Relaxed structures: Pm-3m FeCo(110) on P63/mmc WSe2(0001)

4 cells of FeCo(110) on 5 of WSe2(0001), with [001] along [1-100]; the film is strained by +3.1% and +1.0% in the plane and −2.3% along its normal. The learned potential PET-MAD placed the film on the substrate, for up to three pairs of terminations. DFT then relaxed up to 6 Å on each side of the interface, with the rest of the substrate held and the rest of the film rigid, and the same atoms of each slab alone.

The strained slab of Pm-3m FeCo(110) alone (24 Co and 24 Fe atoms), relaxed in r2SCAN+rVV10:
48
Lattice="0 5.7146 0 -8.2483 -2.8573 0 0 0 23.04" pbc="T T F"
Fe -6.346 -0.825 6.572
Co -4.285 0.603 6.62
Co -0.161 0.603 6.62
Fe -6.346 2.032 6.572
Fe -2.222 2.032 6.572
Co -4.285 3.46 6.62
Co -0.161 3.461 6.62
Fe -2.222 4.889 6.572
Fe -4.289 -0.825 8.515
Co -6.352 0.603 8.54
Co -2.228 0.603 8.54
Fe -4.289 2.032 8.515
Fe -0.165 2.032 8.515
Co -6.352 3.46 8.54
Co -2.228 3.461 8.54
Fe -0.165 4.889 8.515
Fe -6.345 -0.825 10.518
Co -4.282 0.603 10.519
Co -0.158 0.603 10.519
Fe -6.345 2.032 10.518
Fe -2.22 2.032 10.518
Co -4.282 3.46 10.519
Co -0.158 3.461 10.519
Fe -2.22 4.889 10.518
Fe -4.285 -0.825 12.497
Co -6.347 0.603 12.497
Co -2.223 0.603 12.497
Fe -4.285 2.032 12.497
Fe -0.161 2.032 12.497
Co -6.347 3.46 12.497
Co -2.223 3.46 12.497
Fe -0.161 4.889 12.497
Fe -6.347 -0.825 14.451
Co -4.285 0.603 14.451
Co -0.161 0.603 14.451
Fe -6.347 2.032 14.451
Fe -2.223 2.032 14.451
Co -4.285 3.46 14.451
Co -0.161 3.461 14.451
Fe -2.223 4.889 14.451
Fe -4.285 -0.825 16.405
Co -6.347 0.603 16.405
Co -2.223 0.603 16.405
Fe -4.285 2.032 16.405
Fe -0.161 2.032 16.405
Co -6.347 3.46 16.405
Co -2.223 3.46 16.405
Fe -0.161 4.889 16.405
